Relaxed structures from a DFT study of interstitial Au in SiO2 (P3221)

They can include metastable forms and reference structures, such as a clean host or a free molecule. Learned potentials proposed many of the starting structures, and made any amorphous part.

A periodic cell (AuO96Si48, charge +2, net moment 1 μB), relaxed in HSE06:
145
Lattice="-12.4556 4.3147 0 -2.4911 -12.9442 0 7.4733 4.3147 10.9336" pbc="T T T"
Si -8.653 2.268 0.018
Si -6.225 -10.745 0.092
Si -6.132 -2.014 0.052
O -7.242 -6.058 0.632
O -9.731 -1.895 0.6
O -4.779 -10.466 0.74
O -12.145 -6.071 0.656
O -2.277 -6.137 0.723
O -12.206 2.498 0.657
O -4.739 -1.732 0.827
O -7.245 2.491 0.79
O -4.778 -6.949 0.966
O -2.206 -10.989 1.059
O -9.692 -6.841 1.146
O -12.228 -2.539 1.095
O -7.222 -2.49 1.149
O -9.719 1.81 1.135
O -2.224 -2.5 1.158
O -4.754 1.732 1.272
Si -6.163 -6.59 1.703
Si -3.612 -10.806 1.787
Si -11.135 -6.571 1.813
Si -1.186 -6.584 1.82
Si -8.701 -2.32 1.752
Si -11.162 2.06 1.804
Si -3.626 -2.216 1.873
Si -6.189 2.069 1.906
O -6.729 -7.914 2.436
O -11.668 -7.935 2.488
O -9.14 -3.662 2.508
O -11.621 0.689 2.508
O -1.452 0.72 2.512
O -1.646 -7.941 2.553
O -4.113 -3.515 2.666
O -6.688 0.697 2.705
O -5.915 -5.449 2.815
O -3.557 -9.694 2.946
O -1.053 -5.41 2.916
O -8.681 -1.109 2.854
O 1.388 -1.085 2.913
O -11.023 -5.439 2.956
O -3.418 -0.993 2.978
O -6.02 3.187 3.052
Si -7.576 -8.568 3.628
Si -5.077 -4.366 3.632
Si -10.085 -4.33 3.642
Si -0.107 -4.318 3.618
Si -7.83 -0.033 3.625
Si -2.319 0.016 3.62
Si -10.111 4.325 3.609
Si -2.594 -8.612 3.666
O -6.148 -3.347 4.319
O -11.005 -3.199 4.322
O -1.033 -3.192 4.312
O 1.423 1.106 4.343
O -8.496 -7.515 4.401
O -3.544 -7.516 4.361
O -8.681 1.032 4.427
O -3.32 1.176 4.372
Au -5.089 0.189 4.557
O -6.828 -0.85 4.74
O -9.174 3.599 4.711
O -4.027 3.721 4.687
O -1.691 -9.328 4.791
O -9.143 -4.995 4.771
O -4.193 -5.017 4.801
O 0.806 -5.004 4.753
O -1.502 -0.665 4.794
Si 1.281 -6.375 5.448
Si -3.681 -6.381 5.496
Si -8.655 -6.341 5.504
Si -6.327 -2.298 5.493
Si -1.154 -2.101 5.481
Si -8.721 2.276 5.485
Si 1.318 2.254 5.472
Si -3.529 2.451 5.487
O -4.903 -1.855 6.136
O -7.225 2.494 6.062
O -7.228 -6.061 6.199
O -2.262 -6.108 6.197
O -9.757 -1.766 6.168
O 2.748 2.511 6.157
O 0.204 -1.916 6.298
O -2.174 2.65 6.263
O -2.371 -2.511 6.448
O -4.735 1.823 6.404
O -4.751 -6.85 6.606
O 0.226 -6.861 6.561
O -7.372 -2.696 6.6
O 0.267 1.771 6.605
O -7.223 6.136 6.625
O 2.744 -2.445 6.677
Si -3.74 -2.284 7.241
Si -6.172 2.079 7.206
Si -6.168 -6.562 7.309
Si -1.179 -6.58 7.293
Si -8.765 -2.275 7.326
Si 3.784 2.043 7.301
Si 1.315 -2.273 7.41
Si -1.114 2.061 7.363
O -6.597 0.667 7.841
O -1.653 -7.939 8.018
O -4.195 -3.639 7.956
O -1.706 0.695 7.965
O 3.297 0.658 7.968
O -4.181 5.008 7.98
O 3.147 -7.9 8.054
O 0.932 -3.65 8.147
O -3.604 -1.076 8.286
O -6.005 3.204 8.323
O -1.02 -5.412 8.39
O 3.98 -5.41 8.373
O -6.027 -5.438 8.455
O 1.393 -1.072 8.481
O -0.967 3.164 8.515
O 3.857 3.167 8.457
Si -7.511 0.019 9.021
Si -5.083 -4.324 9.128
Si -2.663 -0.012 9.061
Si 2.386 0.018 9.137
Si -5.11 4.313 9.096
Si 2.278 -8.664 9.171
Si -0.109 -4.344 9.17
Si -0.061 4.328 9.167
O 4.038 -3.159 9.699
O -3.632 1.082 9.735
O -6.002 -3.2 9.815
O -1.078 -3.23 9.811
O -6.078 5.379 9.815
O -1.024 5.426 9.845
O 1.332 -7.609 9.935
O 1.512 1.164 9.862
O -6.532 -0.642 10.111
O -4.112 -4.991 10.233
O -1.764 -0.728 10.185
O 3.335 -0.681 10.237
O -4.187 3.599 10.202
O 5.773 3.597 10.231
O 0.718 -5.077 10.347
O 0.879 3.686 10.313
Si -1.209 -2.057 10.911
Si 3.816 -2.078 10.877
Si -6.091 -1.989 10.875
Si -3.718 2.217 10.88
Si 6.286 2.239 10.919

A periodic cell (AuO96Si48, charge +1), relaxed in HSE06:
145
Lattice="-12.4556 4.3147 0 -2.4911 -12.9442 0 7.4733 4.3147 10.9336" pbc="T T T"
Si -8.673 2.275 0.03
Si -6.263 -10.77 0.113
Si -6.127 -1.995 0.085
O -12.179 -6.117 0.649
O -7.26 -6.037 0.629
O -9.734 -1.89 0.594
O -2.306 -6.176 0.736
O -12.201 2.533 0.703
O -7.255 2.59 0.735
O -4.832 -10.518 0.803
O -4.732 -1.716 0.849
O -4.814 -6.985 0.92
O -2.247 -11.005 1.038
O -9.712 -6.822 1.119
O -2.229 -2.556 1.093
O -12.234 -2.512 1.085
O -7.232 -2.445 1.178
O -4.83 1.684 1.237
O -9.715 1.793 1.161
Si -6.18 -6.607 1.685
Si -3.628 -10.818 1.819
Si -11.151 -6.582 1.801
Si -1.189 -6.581 1.82
Si -8.723 -2.309 1.77
Si -11.153 2.063 1.834
Si -3.591 -2.219 1.868
Si -6.265 2.044 1.876
O -6.774 -7.924 2.403
O -11.652 -7.947 2.5
O -9.157 -3.69 2.469
O 0.825 -3.625 2.521
O -6.926 0.7 2.524
O -1.594 -7.939 2.582
O -4.092 -3.535 2.634
O -1.402 0.743 2.611
O -5.883 -5.481 2.797
O -3.545 -9.648 2.916
O -11.055 -5.438 2.933
O -1.077 -5.39 2.9
O -8.767 -1.148 2.911
O -3.289 -1.033 2.945
O 1.418 -1.099 2.956
O -6.043 3.147 3.033
Si -7.588 -8.617 3.604
Si -5.068 -4.366 3.603
Si -10.09 -4.347 3.616
Si -0.127 -4.315 3.623
Si -7.856 -0.049 3.612
Si -10.073 4.31 3.64
Si -2.572 -8.608 3.671
Si -2.321 0.022 3.682
O -6.154 -3.357 4.258
O -10.987 -3.212 4.318
O -1.041 -3.191 4.327
O -8.513 -7.566 4.386
O -3.507 -7.498 4.363
O 1.468 1.091 4.383
O -3.288 1.18 4.429
O -8.677 1.007 4.478
Au -5.118 0.234 4.557
O -4.006 3.703 4.635
O -9.153 -5.041 4.73
O 0.774 -5.027 4.75
O -6.852 -0.877 4.685
O -9.12 3.59 4.727
O -1.69 -9.35 4.795
O -4.19 -5.008 4.787
O -1.49 -0.664 4.855
Si 1.267 -6.392 5.442
Si -6.332 -2.295 5.431
Si -8.661 -6.38 5.473
Si -3.674 -6.362 5.49
Si -1.158 -2.109 5.51
Si 1.336 2.25 5.497
Si -8.673 2.263 5.509
Si -3.502 2.464 5.5
O -7.178 2.492 6.08
O -7.231 -6.091 6.157
O -2.267 -6.077 6.212
O -4.934 -1.985 6.167
O -9.801 -1.755 6.196
O 2.763 2.54 6.179
O -2.096 2.704 6.202
O 0.215 -1.96 6.316
O 0.199 -6.903 6.532
O -7.416 -2.729 6.503
O -2.365 -2.539 6.479
O -4.747 -6.841 6.592
O 0.3 1.77 6.644
O -4.617 2.034 6.589
O -7.221 6.117 6.612
O 2.776 -2.411 6.709
Si -3.756 -2.315 7.245
Si -6.111 2.132 7.238
Si -6.175 -6.569 7.279
Si -1.18 -6.576 7.293
Si -8.746 -2.267 7.294
Si -1.112 2.085 7.343
Si 3.803 2.051 7.312
Si 1.339 -2.266 7.428
O -6.516 0.71 7.876
O -1.741 0.726 7.935
O -1.672 -7.92 8.028
O -4.144 -3.663 8.02
O 3.29 0.684 7.993
O -4.169 4.995 7.952
O 3.18 -7.87 8.076
O 0.983 -3.639 8.192
O -8.405 -1.073 8.309
O -3.623 -1.075 8.263
O -6.057 -5.426 8.41
O -0.973 -5.406 8.377
O -6.089 3.263 8.378
O 1.385 -1.047 8.484
O -0.97 3.17 8.519
O 3.914 3.174 8.464
Si -7.471 0.039 9
Si -2.682 -0.006 9.027
Si -5.12 -4.328 9.121
Si -5.107 4.334 9.083
Si 2.307 -8.639 9.184
Si -0.081 -4.342 9.185
Si 2.38 0.032 9.156
Si -0.07 4.332 9.178
O 4.04 -3.164 9.674
O -3.64 1.075 9.74
O -6.054 -3.192 9.776
O -1.066 -3.232 9.809
O -6.013 5.458 9.786
O 1.326 -7.6 9.921
O 1.513 1.163 9.909
O -1.034 5.426 9.862
O -1.764 -0.73 10.137
O -6.539 -0.634 10.126
O 3.332 -0.692 10.238
O -4.181 3.608 10.184
O -4.212 -5.008 10.262
O 5.792 3.646 10.27
O 0.888 3.69 10.307
O 0.721 -5.081 10.371
Si 3.8 -2.1 10.862
Si -6.128 -2.003 10.863
Si -1.218 -2.046 10.89
Si -3.717 2.226 10.868
Si 6.308 2.27 10.926

A periodic cell (AuO96Si48, charge -1), relaxed in HSE06:
145
Lattice="-12.4556 4.3147 0 -2.4911 -12.9442 0 7.4733 4.3147 10.9336" pbc="T T T"
Si -6.138 -10.682 0.005
Si -8.621 -6.345 0.024
Si -6.167 -2.101 0.049
Si -1.244 -2.112 0.014
Si -11.186 -2.046 0.011
Si -13.769 -6.309 0.053
O -12.241 -6.085 0.599
O -4.712 -10.372 0.681
O -2.269 -6.094 0.68
O -12.26 2.453 0.688
O -7.178 2.468 0.736
O -7.259 -6.049 0.838
O -4.773 -1.93 0.825
O -9.793 -1.727 0.75
O -9.751 -6.834 1.063
O -4.768 -6.799 1.092
O -12.259 -2.574 1.087
O -7.309 -2.492 1.11
O -9.727 1.925 1.058
O -2.267 -2.547 1.17
O -4.679 1.792 1.156
O -2.211 -10.804 1.407
Si -11.194 -6.546 1.725
Si -1.214 -6.573 1.81
Si -8.712 -2.216 1.837
Si -11.147 2.082 1.795
Si -3.725 -10.713 1.918
Si -6.138 -6.543 1.899
Si -3.663 -2.3 1.931
Si -6.109 2.031 1.854
O -11.651 -7.919 2.439
O -1.744 -7.902 2.528
O -9.201 -3.574 2.542
O -11.543 0.712 2.546
O -6.627 -7.928 2.565
O -6.586 0.667 2.565
O -1.698 0.821 2.559
O -4.049 -3.636 2.73
O -11.069 -5.39 2.853
O -0.996 -5.372 2.862
O -8.541 -1.057 2.941
O -3.514 -1.06 2.949
O 1.406 -1.057 2.895
O -6.004 3.204 2.949
O -3.777 -9.549 3.025
O -5.917 -5.436 3.049
Si -10.156 -4.308 3.615
Si -0.061 -4.317 3.63
Si -10.082 4.355 3.574
Si -7.569 -8.634 3.666
Si -2.728 -8.489 3.681
Si -7.576 0.009 3.658
Si -2.581 0.045 3.657
Si -5.005 -4.351 3.83
O -8.539 -7.544 4.344
O -3.583 -7.336 4.339
O -0.997 -3.202 4.326
O -8.501 1.146 4.322
O 1.465 1.156 4.28
O -11.084 -3.232 4.368
O -6.017 -3.225 4.415
O -3.541 1.08 4.43
O -1.793 -9.303 4.729
O -9.228 -5.037 4.71
O -1.585 -0.666 4.708
O -9.137 3.658 4.686
O 0.846 -5.024 4.76
O -6.691 -0.705 4.792
O -4.189 3.599 4.8
O -4.135 -4.944 5.038
Si -8.76 -6.388 5.441
Si -1.134 -2.034 5.428
Si -8.635 2.317 5.421
Si 1.255 2.3 5.392
Si 1.338 -6.38 5.491
Si -6.156 -2.047 5.504
Si -3.686 2.256 5.523
Si -3.608 -6.367 5.727
O -1.907 -6.435 5.811
O -9.628 -1.823 6.081
O -4.721 -1.705 6.149
O -7.21 2.573 6.127
O 2.647 2.607 6.145
O -5.02 -7.161 6.242
O -7.412 -6.074 6.245
O 0.28 -1.795 6.156
O -2.278 2.524 6.246
O -2.226 -2.448 6.536
O 0.218 1.732 6.486
O -7.372 6.067 6.506
O 2.775 -2.445 6.561
O -4.761 1.794 6.635
O 0.417 -6.786 6.739
O -7.186 -2.503 6.658
Si -6.241 -6.714 7.147
Si -1.133 -6.541 7.226
Si 3.7 2.093 7.247
Si -8.648 -2.254 7.291
Si 1.349 -2.239 7.276
Si -3.637 -2.15 7.254
Si -6.211 2.043 7.283
Si -1.136 2.062 7.28
O -3.405 -5.858 7.416
O -6.746 0.672 7.929
O 3.289 -7.94 7.978
O 0.934 -3.614 7.99
O -4.146 -3.44 8.032
O -1.567 0.722 8.047
O 3.205 0.745 7.97
O -4.305 4.969 7.984
O -1.537 -7.859 8.086
O -5.828 -5.517 8.211
O -1.014 -5.295 8.278
O 3.864 -5.41 8.415
Si -4.27 -4.987 8.411
O 1.427 -1.103 8.413
O -3.488 -0.989 8.351
O -0.889 3.224 8.359
O 3.891 3.234 8.366
O -6.124 3.15 8.452
Si 2.351 -8.639 9.093
Si -0.057 -4.289 9.071
Si -7.647 0.019 9.106
Si -2.545 0.045 9.128
Si 2.348 0.009 9.116
Si -5.191 4.273 9.125
Si 0.028 4.297 9.126
Au -6.577 -3.754 9.638
O -0.928 -3.151 9.817
O 3.867 -3.167 9.77
O -3.49 1.148 9.814
O -6.14 5.356 9.838
O 1.455 -7.548 9.851
O 1.392 1.05 9.874
O -0.993 5.229 9.947
O -3.876 -5.16 9.97
O 0.809 -5.04 10.205
O 3.329 -0.655 10.206
O 5.75 3.547 10.197
O -4.225 3.623 10.239
O 0.978 3.587 10.222
O -1.638 -0.668 10.252
O -6.705 -0.58 10.262
Si 3.78 -2.032 10.913
Si -1.094 6.51 10.91

A periodic cell (AuO96Si48, charge +2, net moment 1 μB), relaxed in DD-r2SCAN (41.7% exact exchange):
145
Lattice="-12.2604 4.2471 0 -2.4521 -12.7414 0 7.3562 4.2471 10.7833" pbc="T T T"
Si -8.51 2.256 0.017
Si -6.121 -10.549 0.097
Si -6.023 -1.957 0.053
O -9.532 -1.869 0.545
O -11.905 -5.97 0.605
O -7.085 -5.966 0.587
O -11.967 2.471 0.611
O -4.663 -10.289 0.692
O -2.186 -6.034 0.666
O -7.089 2.454 0.743
O -4.616 -1.694 0.777
O -4.653 -6.842 0.987
O -2.12 -10.802 1.085
O -11.985 -2.502 1.116
O -9.498 -6.735 1.161
O -7.066 -2.45 1.171
O -2.14 -2.454 1.18
O -9.522 1.782 1.159
O -4.637 1.703 1.296
Si -6.053 -6.514 1.679
Si -8.555 -2.308 1.72
Si -3.54 -10.654 1.761
Si -10.95 -6.488 1.783
Si -1.153 -6.504 1.792
Si -10.977 2.01 1.78
Si -3.553 -2.192 1.852
Si -6.085 2.016 1.883
O -11.509 -7.849 2.413
O -6.645 -7.837 2.364
O -9.022 -3.648 2.435
O -11.466 0.639 2.434
O -1.444 0.663 2.425
O -1.651 -7.86 2.473
O -4.074 -3.496 2.587
O -6.597 0.649 2.651
O -5.851 -5.413 2.82
O -8.584 -1.128 2.835
O -10.879 -5.393 2.949
O -1.061 -5.368 2.916
O 1.341 -1.106 2.913
O -3.528 -9.589 2.952
O -3.387 -1.004 2.978
O -5.949 3.102 3.048
Si -2.58 -8.476 3.616
Si -7.484 -8.43 3.577
Si -9.958 -4.26 3.589
Si -5.027 -4.298 3.584
Si -0.134 -4.249 3.568
Si -7.747 -0.04 3.577
Si -2.295 0.024 3.568
Si -9.98 4.263 3.559
O -6.086 -3.262 4.226
O -10.866 -3.109 4.222
O -1.044 -3.1 4.215
O 1.375 1.137 4.243
O -8.394 -7.351 4.299
O -3.516 -7.356 4.263
O -8.576 1.06 4.328
O -3.274 1.205 4.274
Au -5.042 0.239 4.493
O -9.029 -4.869 4.744
O 0.772 -4.881 4.724
O -6.763 -0.81 4.712
O -9.053 3.594 4.688
O -3.987 3.71 4.659
O -1.683 -9.133 4.765
O -4.149 -4.893 4.772
O -1.489 -0.608 4.761
Si -3.61 -6.255 5.419
Si 1.274 -6.251 5.37
Si -8.51 -6.215 5.428
Si -6.23 -2.248 5.419
Si -1.121 -2.043 5.403
Si 1.312 2.247 5.397
Si -8.574 2.266 5.41
Si -3.448 2.442 5.41
O -7.068 2.455 5.939
O -4.793 -1.815 6.008
O -9.549 -1.74 6.035
O 2.753 2.478 6.038
O -7.069 -5.962 6.073
O -2.177 -6.012 6.071
O 0.256 -1.887 6.167
O -2.087 2.622 6.151
O -4.62 1.79 6.336
O -2.291 -2.468 6.4
O 0.276 -6.748 6.513
O -4.629 -6.739 6.553
O -7.208 -2.665 6.563
O 2.753 -2.411 6.623
O 0.314 1.742 6.552
O -7.065 6.043 6.574
Si -3.681 -2.266 7.135
Si -6.059 2.03 7.104
Si -6.06 -6.477 7.206
Si -1.147 -6.501 7.194
Si -8.62 -2.261 7.226
Si 3.737 1.992 7.203
Si 1.312 -2.262 7.308
Si -1.08 2.008 7.266
O -6.513 0.62 7.691
O -4.162 -3.621 7.807
O -1.701 0.647 7.816
O 3.225 0.611 7.826
O -4.138 4.89 7.827
O -1.649 -7.86 7.87
O 3.059 -7.813 7.902
O 0.895 -3.638 8
O -3.581 -1.097 8.21
O -5.937 3.118 8.244
O -1.037 -5.372 8.32
O 3.885 -5.353 8.295
O -5.965 -5.389 8.375
O 1.352 -1.094 8.4
O -0.972 3.074 8.442
O 3.766 3.078 8.382
Si -7.421 0.027 8.89
Si -2.65 -0.01 8.934
Si 2.206 -8.524 9.049
Si -5.036 -4.253 9
Si -0.138 -4.276 9.047
Si 2.322 0.022 9.012
Si -5.055 4.25 8.969
Si -0.086 4.261 9.043
O 3.949 -3.06 9.519
O -5.937 -3.105 9.641
O -1.09 -3.135 9.633
O -3.603 1.108 9.559
O -6.004 5.342 9.645
O 1.459 1.187 9.689
O -1.035 5.381 9.672
O 1.275 -7.443 9.766
O -6.453 -0.579 10.004
O -4.076 -4.871 10.125
O -1.758 -0.67 10.082
O 3.26 -0.624 10.137
O -4.143 3.587 10.098
O 5.657 3.589 10.129
O 0.842 3.674 10.211
O 0.676 -4.95 10.251
Si 3.772 -2.018 10.723
Si -5.982 -1.925 10.721
Si -3.647 2.205 10.727
Si -1.18 -2 10.758
Si 6.201 2.235 10.77

A periodic cell (AuO96Si48, charge +1), relaxed in DD-r2SCAN (41.7% exact exchange):
145
Lattice="-12.2604 4.2471 0 -2.4521 -12.7414 0 7.3562 4.2471 10.7833" pbc="T T T"
Si -8.527 2.268 0.024
Si -6.16 -10.571 0.117
Si -6.022 -1.937 0.088
O -9.541 -1.865 0.539
O -11.939 -6.009 0.6
O -7.103 -5.948 0.584
O -4.713 -10.332 0.746
O -2.213 -6.061 0.683
O -11.965 2.502 0.651
O -7.098 2.546 0.693
O -4.615 -1.681 0.809
O -4.686 -6.879 0.946
O -2.159 -10.822 1.063
O -9.518 -6.72 1.134
O -11.995 -2.486 1.107
O -2.145 -2.505 1.128
O -7.084 -2.407 1.197
O -9.521 1.77 1.174
O -4.711 1.66 1.266
Si -6.073 -6.536 1.661
Si -8.582 -2.294 1.737
Si -3.56 -10.675 1.789
Si -10.966 -6.501 1.772
Si -1.158 -6.505 1.795
Si -10.97 2.012 1.804
Si -3.526 -2.203 1.857
Si -6.16 1.99 1.854
O -6.69 -7.854 2.328
O -11.497 -7.863 2.424
O -9.039 -3.669 2.404
O 0.786 -3.609 2.44
O -1.617 -7.864 2.493
O -6.833 0.652 2.467
O -1.415 0.664 2.5
O -4.059 -3.529 2.556
O -5.827 -5.452 2.808
O -3.515 -9.569 2.939
O -10.902 -5.397 2.93
O -1.075 -5.361 2.909
O -8.674 -1.157 2.881
O -3.276 -1.06 2.974
O 1.368 -1.121 2.951
O -5.981 3.068 3.027
Si -7.499 -8.479 3.552
Si -2.564 -8.481 3.623
Si -9.962 -4.277 3.568
Si -5.021 -4.311 3.558
Si -0.144 -4.25 3.572
Si -7.773 -0.056 3.561
Si -2.299 0.023 3.633
Si -9.947 4.247 3.587
O -6.095 -3.286 4.173
O -10.858 -3.127 4.217
O -1.044 -3.105 4.23
O -8.409 -7.396 4.283
O -3.489 -7.353 4.266
O 1.412 1.122 4.276
O -3.226 1.209 4.339
O -8.568 1.037 4.38
Au -5.071 0.289 4.494
O -6.791 -0.849 4.648
O -3.97 3.691 4.607
O -9.035 -4.909 4.71
O 0.756 -4.902 4.72
O -9.007 3.584 4.704
O -1.672 -9.149 4.77
O -4.145 -4.896 4.757
O -1.463 -0.613 4.814
Si -8.513 -6.251 5.4
Si 1.27 -6.268 5.363
Si -3.604 -6.248 5.415
Si -6.227 -2.245 5.354
Si -1.113 -2.055 5.429
Si 1.329 2.242 5.419
Si -8.524 2.255 5.434
Si -3.421 2.456 5.426
O -7.069 -5.993 6.035
O -4.8 -1.941 6.013
O -9.572 -1.741 6.047
O -7.023 2.467 5.959
O -2.177 -5.997 6.077
O 2.769 2.496 6.057
O -2.017 2.687 6.106
O 0.279 -1.927 6.179
O -2.271 -2.497 6.431
O 0.263 -6.779 6.493
O -4.624 -6.733 6.547
O -7.224 -2.69 6.487
O -4.505 1.996 6.52
O 0.34 1.746 6.583
O -7.059 6.025 6.563
O 2.79 -2.381 6.659
Si -3.685 -2.295 7.13
Si -6 2.083 7.133
Si -6.066 -6.483 7.183
Si -1.144 -6.497 7.192
Si -8.592 -2.255 7.198
Si -1.079 2.038 7.25
Si 3.757 1.999 7.215
Si 1.341 -2.256 7.326
O -6.439 0.662 7.721
O -1.73 0.684 7.79
O -4.129 4.884 7.812
O -1.658 -7.844 7.879
O 3.095 -7.788 7.924
O -4.115 -3.642 7.859
O 3.222 0.635 7.853
O 0.944 -3.628 8.041
O 3.947 -5.331 8.241
O -3.593 -1.091 8.177
O -5.993 -5.376 8.336
O -1.001 -5.361 8.304
O -6.013 3.173 8.294
O 1.346 -1.07 8.402
O -0.971 3.083 8.448
O 3.816 3.088 8.386
Si -7.382 0.049 8.87
Si -2.669 -0.001 8.899
Si -5.068 -4.253 8.992
Si 2.317 0.037 9.032
Si -5.057 4.271 8.963
Si 2.233 -8.5 9.06
Si -0.115 -4.273 9.058
Si -0.089 4.269 9.054
O 3.954 -3.062 9.499
O -5.979 -3.094 9.605
O -1.08 -3.135 9.627
O -3.616 1.102 9.561
O -5.954 5.413 9.62
O 1.461 1.191 9.734
O -1.041 5.387 9.682
O 1.271 -7.433 9.753
O -1.762 -0.67 10.036
O -6.459 -0.57 10.018
O 3.255 -0.633 10.143
O -4.145 3.595 10.088
O -4.163 -4.879 10.151
O 5.669 3.631 10.166
O 0.853 3.683 10.209
O 0.674 -4.955 10.271
Si -1.19 -1.988 10.738
Si 3.758 -2.037 10.712
Si -6.016 -1.937 10.71
Si -3.653 2.211 10.716
Si 6.216 2.262 10.778

A periodic cell (AuO96Si48, charge -1), relaxed in DD-r2SCAN (41.7% exact exchange):
145
Lattice="-12.2604 4.2471 0 -2.4521 -12.7414 0 7.3562 4.2471 10.7833" pbc="T T T"
Si -6.015 -10.491 0.013
Si -13.538 -6.207 0.047
Si -8.476 -6.232 0.013
Si -6.052 -2.055 0.048
Si -1.22 -2.079 0.007
O -12.007 -5.988 0.545
O -4.577 -10.219 0.646
O -2.179 -6.003 0.624
O -12.025 2.393 0.623
O -9.574 -1.691 0.681
O -7.002 2.419 0.671
O -7.096 -5.962 0.777
O -4.639 -1.913 0.767
O -9.557 -6.738 1.075
O -4.64 -6.7 1.112
O -12.004 -2.526 1.09
O -7.137 -2.477 1.139
O -9.523 1.912 1.085
O -2.177 -2.541 1.192
O -4.547 1.749 1.176
O -2.121 -10.634 1.423
Si -11.011 -6.473 1.69
Si -1.168 -6.491 1.77
Si -8.561 -2.213 1.801
Si -10.962 2.028 1.765
Si -5.993 1.962 1.818
Si -3.634 -10.569 1.898
Si -6.029 -6.47 1.867
Si -3.586 -2.302 1.903
O -11.503 -7.843 2.354
O -1.712 -7.822 2.445
O -9.093 -3.569 2.447
O -6.548 -7.849 2.491
O -6.512 0.6 2.475
O -11.374 0.661 2.482
O -1.664 0.766 2.501
O -4.006 -3.633 2.666
O -10.925 -5.362 2.848
O -0.998 -5.324 2.848
O -8.441 -1.092 2.932
O -3.468 -1.085 2.933
O 1.342 -1.074 2.882
O -5.931 3.096 2.94
O -3.724 -9.43 3.011
O -5.865 -5.392 3.036
Si -9.959 4.285 3.515
Si -7.483 -8.507 3.609
Si -2.687 -8.348 3.616
Si -10.026 -4.251 3.554
Si -0.083 -4.25 3.582
Si -7.492 0.004 3.594
Si -2.561 0.044 3.607
Si -4.96 -4.295 3.78
O -8.454 -7.402 4.23
O -3.511 -7.157 4.217
O -1.009 -3.118 4.235
O -8.397 1.168 4.206
O 1.406 1.171 4.181
O -10.939 -3.149 4.258
O -5.946 -3.141 4.319
O -3.518 1.109 4.313
O -9.018 3.641 4.646
O -1.768 -9.112 4.696
O -9.1 -4.921 4.673
O 0.808 -4.912 4.737
O -1.598 -0.619 4.7
O -6.619 -0.652 4.752
O -4.152 3.588 4.773
O -4.114 -4.852 5.007
Si -8.49 2.3 5.333
Si 1.264 2.29 5.311
Si -8.596 -6.271 5.351
Si 1.319 -6.275 5.408
Si -6.054 -1.988 5.419
Si -1.118 -1.99 5.364
Si -3.618 2.242 5.44
Si -3.524 -6.26 5.641
O -1.844 -6.328 5.72
O -9.45 -1.815 5.965
O 0.307 -1.774 6.046
O -4.609 -1.646 6.009
O -7.055 2.524 6.001
O 2.687 2.554 5.994
O -7.201 -6.003 6.06
O -2.191 2.468 6.111
O -4.855 -7.128 6.188
O 0.288 1.729 6.445
O -2.167 -2.427 6.489
O 2.772 -2.413 6.491
O -7.172 5.988 6.476
O -7.037 -2.461 6.592
O -4.644 1.758 6.571
O 0.44 -6.718 6.659
Si -6.11 -6.672 7.02
Si -1.099 -6.481 7.132
Si -3.593 -2.12 7.147
Si 3.672 2.038 7.14
Si -8.506 -2.248 7.185
Si 1.342 -2.232 7.174
Si -6.105 1.977 7.173
Si -1.098 1.997 7.176
O -3.321 -5.741 7.313
O 3.235 -7.869 7.841
O 0.911 -3.606 7.849
O -6.663 0.609 7.773
O 3.15 0.689 7.813
O -4.284 4.825 7.802
O -1.548 -7.813 7.921
O -4.178 -3.391 7.869
O -1.549 0.64 7.874
O -5.734 -5.513 8.113
O -0.979 -5.294 8.227
O 3.766 -5.363 8.319
Si -4.217 -4.914 8.294
O 1.392 -1.127 8.327
O -3.472 -1 8.27
O -0.92 3.106 8.307
O 3.791 3.152 8.282
O -6.061 3.041 8.369
Si 2.284 -8.505 8.967
Si -0.06 -4.231 8.958
Si -7.553 0.007 8.969
Si -2.523 0.046 8.989
Si 2.297 0.008 8.98
Si -5.146 4.195 8.983
Si -0.011 4.214 9.005
Au -6.533 -3.72 9.514
O -0.939 -3.072 9.633
O 3.789 -3.09 9.598
O -3.438 1.19 9.615
O -6.08 5.304 9.645
O 1.415 -7.375 9.669
O 1.355 1.081 9.684
O -3.818 -5.028 9.845
O -1.015 5.192 9.761
O 0.798 -4.902 10.131
O -6.618 -0.557 10.131
O -1.638 -0.622 10.14
O 3.259 -0.61 10.097
O 5.617 3.515 10.101
O -4.18 3.616 10.12
O 0.927 3.573 10.136
Si 3.739 -1.987 10.757
Si -3.627 2.268 10.774
Si -1.059 6.438 10.754
